Relaxed structures from a DFT study of these cases:
- AsH3 adsorbed on Si(100)-(2×1), with one H on each dimer atom
- the reaction AsH3 → AsH2* + H* (opening one of the surface's Si-Si bonds) on Si(100)-(2×1), with one H on each dimer atom
- the reaction Si-H* + AsH3 → Si-AsH2* + H2 on Si(100)-(2×1), with one H on each dimer atom

They can include metastable forms and reference structures, such as a clean host or a free molecule. Learned potentials proposed many of the starting structures, and made any amorphous part.

A slab (AsH27Si56), relaxed in r2SCAN+rVV10 with the first 32 atoms held:
84
Lattice="10.8715 0 0 0 10.8715 0 0 0 27.5" pbc="T T F"
H 0.806 0.806 6.006
H 6.239 0.804 6
H 1.912 1.912 6.006
H 7.35 1.914 6
H 3.524 3.524 6.006
H 8.957 3.522 6
H 4.63 4.63 6.006
H 10.068 4.632 6
H 0.804 6.239 6
H 6.242 6.242 6.006
H 7.348 7.348 6.006
H 1.914 7.35 6
H 3.522 8.957 6
H 8.959 8.959 6.006
H 4.632 10.068 6
H 10.066 10.066 6.006
Si 0 0 6.928
Si 5.436 0 6.928
Si 2.718 2.718 6.928
Si 8.154 2.718 6.928
Si 0 5.436 6.928
Si 5.436 5.436 6.928
Si 2.718 8.154 6.928
Si 8.154 8.154 6.928
Si 4.077 1.359 8.287
Si 9.513 1.359 8.287
Si 1.359 4.077 8.287
Si 6.795 4.077 8.287
Si 4.077 6.795 8.287
Si 9.513 6.795 8.287
Si 1.359 9.513 8.287
Si 6.795 9.513 8.287
Si 8.132 0.021 9.645
Si 5.458 2.695 9.643
Si 10.849 2.744 9.645
Si 8.178 5.414 9.644
Si 2.693 5.459 9.644
Si 0.023 8.128 9.645
Si 5.414 8.177 9.644
Si 2.74 10.85 9.644
Si 1.359 1.361 10.92
Si 4.074 4.076 10.92
Si 6.798 6.795 10.918
Si 9.511 9.509 10.92
Si 6.796 1.36 11.083
Si 9.518 4.082 11.086
Si 1.355 6.792 11.088
Si 4.075 9.51 11.083
Si 0.001 0 12.231
Si 2.713 2.723 12.243
Si 5.437 5.435 12.23
Si 8.158 8.148 12.243
Si 8.158 2.722 12.48
Si 0.001 5.437 12.504
Si 2.715 8.15 12.486
Si 5.434 10.87 12.479
Si 9.59 1.285 13.719
Si 4.003 1.429 13.722
Si 6.722 4.154 13.718
Si 4.154 6.718 13.724
Si 6.867 9.436 13.724
Si 1.281 9.589 13.726
Si 1.435 4.002 13.752
Si 9.437 6.87 13.753
Si 2.215 0.502 14.945
Si 4.944 3.212 14.937
Si 3.25 4.917 14.946
Si 5.938 7.65 14.946
Si 10.352 8.686 14.946
Si 8.648 10.38 14.938
Si 0.508 2.198 14.95
Si 7.633 5.943 14.95
H 2.59 0.121 16.339
H 5.321 2.841 16.334
H 5.556 8.025 16.339
H 8.273 10.759 16.332
H 0.118 2.538 16.35
H 2.933 5.286 16.357
H 7.972 5.553 16.35
H 10.722 8.371 16.357
As 0.202 5.645 17.341
H 1.19 6.631 17.931
H 0.645 4.545 18.288
H 9.971 6.101 18.28

A slab (AsH27Si56), relaxed in r2SCAN+rVV10 with the first 32 atoms held:
84
Lattice="10.8715 0 0 0 10.8715 0 0 0 27.5" pbc="T T F"
H 0.806 0.806 6.006
H 6.239 0.804 6
H 1.912 1.912 6.006
H 7.35 1.914 6
H 3.524 3.524 6.006
H 8.957 3.522 6
H 4.63 4.63 6.006
H 10.068 4.632 6
H 0.804 6.239 6
H 6.242 6.242 6.006
H 7.348 7.348 6.006
H 1.914 7.35 6
H 3.522 8.957 6
H 8.959 8.959 6.006
H 4.632 10.068 6
H 10.066 10.066 6.006
Si 0 0 6.928
Si 5.436 0 6.928
Si 2.718 2.718 6.928
Si 8.154 2.718 6.928
Si 0 5.436 6.928
Si 5.436 5.436 6.928
Si 2.718 8.154 6.928
Si 8.154 8.154 6.928
Si 4.077 1.359 8.287
Si 9.513 1.359 8.287
Si 1.359 4.077 8.287
Si 6.795 4.077 8.287
Si 4.077 6.795 8.287
Si 9.513 6.795 8.287
Si 1.359 9.513 8.287
Si 6.795 9.513 8.287
Si 8.131 0.022 9.644
Si 5.459 2.695 9.643
Si 10.849 2.743 9.644
Si 8.178 5.413 9.644
Si 2.693 5.459 9.643
Si 0.023 8.13 9.644
Si 5.414 8.177 9.643
Si 2.741 10.849 9.643
Si 1.36 1.36 10.917
Si 4.075 4.076 10.915
Si 6.797 6.796 10.918
Si 9.512 9.51 10.918
Si 6.796 1.359 11.083
Si 9.516 4.08 11.085
Si 1.356 6.793 11.086
Si 4.076 9.511 11.083
Si 0.001 0 12.229
Si 2.717 2.719 12.235
Si 5.435 5.436 12.226
Si 8.156 8.152 12.24
Si 5.436 -0.001 12.482
Si 8.156 2.72 12.48
Si 0 5.437 12.495
Si 2.716 8.151 12.484
Si 9.591 1.284 13.719
Si 4.002 1.433 13.722
Si 1.437 4 13.734
Si 6.718 4.154 13.714
Si 4.153 6.717 13.72
Si 9.435 6.87 13.742
Si 6.87 9.437 13.726
Si 1.282 9.589 13.721
Si 2.213 0.504 14.941
Si 0.51 2.203 14.943
Si 4.938 3.219 14.936
Si 3.24 4.921 14.941
Si 7.633 5.941 14.945
Si 5.937 7.648 14.941
Si 10.36 8.675 14.944
Si 8.657 10.375 14.941
H 2.588 0.127 16.336
H 0.129 2.565 16.339
H 5.319 2.845 16.33
H 2.889 5.297 16.342
H 7.982 5.55 16.34
H 5.556 8.023 16.335
H 10.745 8.329 16.346
H 8.286 10.761 16.336
H 10.856 5.497 16.379
As 0.263 5.74 17.855
H 9.711 6.21 18.091
H 10.766 4.306 18.195

A slab (AsH27Si56), relaxed in r2SCAN+rVV10 with the first 32 atoms held:
84
Lattice="10.8715 0 0 0 10.8715 0 0 0 27.5" pbc="T T F"
H 0.806 0.806 6.006
H 6.239 0.804 6
H 1.912 1.912 6.006
H 7.35 1.914 6
H 3.524 3.524 6.006
H 8.957 3.522 6
H 4.63 4.63 6.006
H 10.068 4.632 6
H 0.804 6.239 6
H 6.242 6.242 6.006
H 7.348 7.348 6.006
H 1.914 7.35 6
H 3.522 8.957 6
H 8.959 8.959 6.006
H 4.632 10.068 6
H 10.066 10.066 6.006
Si 0 0 6.928
Si 5.436 0 6.928
Si 2.718 2.718 6.928
Si 8.154 2.718 6.928
Si 0 5.436 6.928
Si 5.436 5.436 6.928
Si 2.718 8.154 6.928
Si 8.154 8.154 6.928
Si 4.077 1.359 8.287
Si 9.513 1.359 8.287
Si 1.359 4.077 8.287
Si 6.795 4.077 8.287
Si 4.077 6.795 8.287
Si 9.513 6.795 8.287
Si 1.359 9.513 8.287
Si 6.795 9.513 8.287
Si 8.132 0.021 9.645
Si 5.459 2.695 9.643
Si 10.848 2.744 9.645
Si 8.178 5.414 9.644
Si 2.693 5.459 9.643
Si 0.023 8.128 9.645
Si 5.415 8.177 9.644
Si 2.74 10.85 9.645
Si 1.359 1.362 10.919
Si 4.074 4.076 10.918
Si 6.799 6.796 10.92
Si 9.511 9.509 10.921
Si 6.797 1.36 11.083
Si 9.515 4.08 11.087
Si 1.354 6.791 11.087
Si 4.077 9.512 11.083
Si 0 0.002 12.23
Si 2.715 2.722 12.241
Si 5.435 5.436 12.229
Si 8.16 8.147 12.246
Si 5.438 0 12.482
Si 8.157 2.72 12.484
Si 10.87 5.435 12.503
Si 2.716 8.15 12.481
Si 9.591 1.283 13.725
Si 4.005 1.432 13.723
Si 1.435 4.001 13.748
Si 6.716 4.153 13.718
Si 4.151 6.718 13.722
Si 6.871 9.437 13.727
Si 1.283 9.589 13.718
Si 9.439 6.867 13.757
Si 2.219 0.498 14.94
Si 0.515 2.195 14.949
Si 4.935 3.22 14.943
Si 7.625 5.944 14.947
Si 5.933 7.652 14.943
Si 10.367 8.679 14.948
Si 8.657 10.372 14.945
Si 3.238 4.926 14.95
H 2.592 0.116 16.335
H 5.316 2.846 16.337
H 5.552 8.024 16.338
H 10.765 8.355 16.349
H 8.281 10.752 16.34
H 0.14 2.531 16.354
H 2.896 5.306 16.352
H 7.944 5.55 16.352
As 10.696 5.485 17.421
H 10.123 4.341 18.236
H 9.848 6.506 18.154
H 0.982 5.668 18.385

A slab (AsH27Si56), relaxed in r2SCAN+rVV10 with the first 32 atoms held:
84
Lattice="10.8715 0 0 0 10.8715 0 0 0 27.5" pbc="T T F"
H 0.806 0.806 6.006
H 6.239 0.804 6
H 1.912 1.912 6.006
H 7.35 1.914 6
H 3.524 3.524 6.006
H 8.957 3.522 6
H 4.63 4.63 6.006
H 10.068 4.632 6
H 0.804 6.239 6
H 6.242 6.242 6.006
H 7.348 7.348 6.006
H 1.914 7.35 6
H 3.522 8.957 6
H 8.959 8.959 6.006
H 4.632 10.068 6
H 10.066 10.066 6.006
Si 0 0 6.928
Si 5.436 0 6.928
Si 2.718 2.718 6.928
Si 8.154 2.718 6.928
Si 0 5.436 6.928
Si 5.436 5.436 6.928
Si 2.718 8.154 6.928
Si 8.154 8.154 6.928
Si 4.077 1.359 8.287
Si 9.513 1.359 8.287
Si 1.359 4.077 8.287
Si 6.795 4.077 8.287
Si 4.077 6.795 8.287
Si 9.513 6.795 8.287
Si 1.359 9.513 8.287
Si 6.795 9.513 8.287
Si 8.131 0.023 9.644
Si 5.458 2.695 9.644
Si 10.849 2.742 9.644
Si 8.178 5.413 9.643
Si 2.694 5.459 9.644
Si 0.024 8.129 9.644
Si 5.413 8.177 9.643
Si 2.741 10.849 9.644
Si 1.36 1.361 10.918
Si 4.075 4.076 10.918
Si 6.796 6.795 10.917
Si 9.512 9.511 10.917
Si 6.795 1.36 11.083
Si 9.515 4.08 11.085
Si 1.358 6.793 11.086
Si 4.076 9.512 11.083
Si 0 0 12.229
Si 2.716 2.72 12.237
Si 5.437 5.436 12.23
Si 8.155 8.152 12.235
Si 5.435 0 12.482
Si 8.156 2.72 12.482
Si 0.001 5.436 12.493
Si 2.717 8.152 12.484
Si 9.59 1.283 13.718
Si 4.001 1.434 13.724
Si 1.435 3.999 13.738
Si 6.721 4.155 13.721
Si 4.155 6.718 13.722
Si 9.436 6.873 13.734
Si 6.869 9.437 13.722
Si 1.282 9.59 13.722
Si 2.213 0.503 14.942
Si 0.507 2.201 14.945
Si 4.937 3.22 14.941
Si 3.238 4.924 14.941
Si 7.641 5.945 14.945
Si 5.94 7.649 14.943
Si 10.359 8.673 14.941
Si 8.655 10.372 14.938
H 2.59 0.125 16.337
H 0.12 2.557 16.34
H 5.318 2.848 16.336
H 2.889 5.306 16.342
H 8.005 5.565 16.342
H 5.561 8.026 16.337
H 10.732 8.317 16.342
H 8.279 10.751 16.333
H 0.05 5.387 16.464
As 0.41 5.746 17.895
H 0.782 4.307 18.206
H 9.851 5.523 18.354

A slab (AsH27Si56), relaxed in r2SCAN+rVV10 with the first 32 atoms held:
84
Lattice="10.8715 0 0 0 10.8715 0 0 0 27.5" pbc="T T F"
H 0.806 0.806 6.006
H 6.239 0.804 6
H 1.912 1.912 6.006
H 7.35 1.914 6
H 3.524 3.524 6.006
H 8.957 3.522 6
H 4.63 4.63 6.006
H 10.068 4.632 6
H 0.804 6.239 6
H 6.242 6.242 6.006
H 7.348 7.348 6.006
H 1.914 7.35 6
H 3.522 8.957 6
H 8.959 8.959 6.006
H 4.632 10.068 6
H 10.066 10.066 6.006
Si 0 0 6.928
Si 5.436 0 6.928
Si 2.718 2.718 6.928
Si 8.154 2.718 6.928
Si 0 5.436 6.928
Si 5.436 5.436 6.928
Si 2.718 8.154 6.928
Si 8.154 8.154 6.928
Si 4.077 1.359 8.287
Si 9.513 1.359 8.287
Si 1.359 4.077 8.287
Si 6.795 4.077 8.287
Si 4.077 6.795 8.287
Si 9.513 6.795 8.287
Si 1.359 9.513 8.287
Si 6.795 9.513 8.287
Si 8.133 0.022 9.645
Si 5.459 2.695 9.643
Si 10.849 2.741 9.645
Si 8.176 5.414 9.644
Si 2.695 5.46 9.644
Si 0.025 8.13 9.644
Si 5.412 8.177 9.644
Si 2.74 10.847 9.645
Si 1.358 1.356 10.92
Si 4.078 4.079 10.92
Si 6.793 6.794 10.918
Si 9.515 9.513 10.92
Si 6.795 1.359 11.084
Si 9.513 4.078 11.083
Si 1.361 6.797 11.087
Si 4.074 9.509 11.087
Si 2.718 2.719 12.232
Si 5.436 5.437 12.24
Si 8.154 8.152 12.232
Si 0.003 10.87 12.241
Si 8.155 2.719 12.484
Si 0.001 5.437 12.487
Si 2.717 8.152 12.497
Si 5.434 10.87 12.482
Si 9.589 1.284 13.726
Si 4.001 1.432 13.722
Si 1.436 4 13.728
Si 6.722 4.153 13.726
Si 4.155 6.719 13.742
Si 9.436 6.871 13.727
Si 6.87 9.435 13.723
Si 1.282 9.589 13.743
Si 0.507 2.213 14.948
Si 4.936 3.214 14.943
Si 3.234 4.913 14.947
Si 7.649 5.942 14.948
Si 10.348 8.67 14.947
Si 8.65 10.373 14.943
Si 2.213 0.514 14.951
Si 5.951 7.648 14.951
H 2.596 0.152 16.347
H 0.127 2.589 16.342
H 5.31 2.838 16.338
H 8.026 5.563 16.343
H 5.588 8.034 16.345
H 8.272 10.747 16.337
H 2.86 5.257 16.351
H 2.623 8.066 16.416
H 10.692 8.301 16.352
As 2.307 7.726 17.862
H 3.782 7.614 18.203
H 2.281 9.195 18.244

A slab (AsH27Si56), relaxed in r2SCAN+rVV10 with the first 32 atoms held:
84
Lattice="10.8715 0 0 0 10.8715 0 0 0 27.5" pbc="T T F"
H 0.806 0.806 6.006
H 6.239 0.804 6
H 1.912 1.912 6.006
H 7.35 1.914 6
H 3.524 3.524 6.006
H 8.957 3.522 6
H 4.63 4.63 6.006
H 10.068 4.632 6
H 0.804 6.239 6
H 6.242 6.242 6.006
H 7.348 7.348 6.006
H 1.914 7.35 6
H 3.522 8.957 6
H 8.959 8.959 6.006
H 4.632 10.068 6
H 10.066 10.066 6.006
Si 0 0 6.928
Si 5.436 0 6.928
Si 2.718 2.718 6.928
Si 8.154 2.718 6.928
Si 0 5.436 6.928
Si 5.436 5.436 6.928
Si 2.718 8.154 6.928
Si 8.154 8.154 6.928
Si 4.077 1.359 8.287
Si 9.513 1.359 8.287
Si 1.359 4.077 8.287
Si 6.795 4.077 8.287
Si 4.077 6.795 8.287
Si 9.513 6.795 8.287
Si 1.359 9.513 8.287
Si 6.795 9.513 8.287
Si 8.13 0.023 9.643
Si 5.459 2.694 9.643
Si 10.849 2.741 9.644
Si 8.177 5.413 9.644
Si 2.695 5.459 9.643
Si 0.024 8.131 9.643
Si 5.413 8.177 9.644
Si 2.741 10.849 9.645
Si 1.359 1.359 10.919
Si 4.077 4.077 10.916
Si 6.795 6.795 10.919
Si 9.513 9.513 10.916
Si 6.793 1.357 11.084
Si 9.513 4.077 11.084
Si 1.361 6.797 11.084
Si 4.077 9.513 11.086
Si -0.001 0 12.232
Si 2.719 2.719 12.233
Si 5.435 5.435 12.232
Si 8.155 8.155 12.233
Si 5.435 0 12.489
Si 8.152 2.716 12.482
Si 0.003 5.438 12.482
Si 2.719 8.155 12.488
Si 9.586 1.282 13.722
Si 3.998 1.436 13.729
Si 1.437 4.004 13.723
Si 6.718 4.15 13.722
Si 4.154 6.717 13.727
Si 9.441 6.873 13.723
Si 6.873 9.436 13.728
Si 1.282 9.592 13.727
Si 2.2 0.517 14.943
Si 0.5 2.218 14.937
Si 4.929 3.225 14.946
Si 3.226 4.928 14.946
Si 7.655 5.935 14.937
Si 5.954 7.635 14.937
Si 10.366 8.662 14.946
Si 8.662 10.365 14.947
H 2.562 0.153 16.342
H 0.123 2.594 16.332
H 5.31 2.848 16.34
H 2.848 5.309 16.34
H 8.028 5.56 16.333
H 5.596 7.991 16.341
H 10.748 8.286 16.34
H 8.282 10.745 16.34
H 4.897 10.39 17.534
H 3.347 8.875 17.697
As 4.402 9.453 18.621
H 3.434 10.502 19.142

A slab (AsH25Si56), relaxed in r2SCAN+rVV10 with the first 32 atoms held:
82
Lattice="10.8715 0 0 0 10.8715 0 0 0 27.5" pbc="T T F"
H 0.806 0.806 6.005
H 6.239 0.804 6
H 1.912 1.912 6.005
H 7.35 1.914 6
H 3.524 3.524 6.005
H 8.957 3.522 6
H 4.63 4.63 6.005
H 10.068 4.632 6
H 0.804 6.239 6
H 6.242 6.242 6.005
H 7.348 7.348 6.005
H 1.914 7.35 6
H 3.522 8.957 6
H 8.959 8.959 6.005
H 4.632 10.068 6
H 10.066 10.066 6.005
Si 0 0 6.928
Si 5.436 0 6.928
Si 2.718 2.718 6.928
Si 8.154 2.718 6.928
Si 0 5.436 6.928
Si 5.436 5.436 6.928
Si 2.718 8.154 6.928
Si 8.154 8.154 6.928
Si 4.077 1.359 8.287
Si 9.513 1.359 8.287
Si 1.359 4.077 8.287
Si 6.795 4.077 8.287
Si 4.077 6.795 8.287
Si 9.513 6.795 8.287
Si 1.359 9.513 8.287
Si 6.795 9.513 8.287
Si 8.13 0.024 9.644
Si 5.459 2.695 9.643
Si 10.848 2.741 9.644
Si 8.177 5.411 9.642
Si 2.695 5.459 9.644
Si 0.023 8.131 9.643
Si 5.412 8.177 9.643
Si 2.742 10.848 9.642
Si 1.36 1.359 10.916
Si 4.077 4.077 10.918
Si 6.795 6.793 10.915
Si 9.512 9.513 10.917
Si 6.794 1.36 11.085
Si 9.512 4.077 11.085
Si 1.358 6.795 11.085
Si 4.077 9.513 11.084
Si 0.002 0 12.231
Si 2.717 2.718 12.233
Si 5.436 5.435 12.233
Si 8.152 8.153 12.229
Si 5.434 0.002 12.485
Si 8.153 2.719 12.487
Si 10.869 5.437 12.486
Si 2.718 8.155 12.484
Si 9.589 1.279 13.722
Si 3.999 1.437 13.727
Si 1.433 3.999 13.724
Si 6.717 4.155 13.73
Si 4.153 6.72 13.723
Si 9.433 6.874 13.725
Si 6.87 9.435 13.719
Si 1.283 9.591 13.726
Si 2.21 0.509 14.947
Si 0.504 2.211 14.946
Si 4.923 3.23 14.945
Si 3.22 4.932 14.942
Si 7.644 5.947 14.947
Si 5.941 7.65 14.943
Si 10.358 8.668 14.938
Si 8.651 10.368 14.946
H 2.587 0.13 16.341
H 0.127 2.591 16.339
H 5.293 2.858 16.342
H 2.843 5.309 16.336
H 8.023 5.572 16.342
H 5.557 8.028 16.336
H 10.727 8.298 16.338
H 6.899 0.834 16.795
As 8.193 0.14 17.194
H 7.459 9.71 17.482
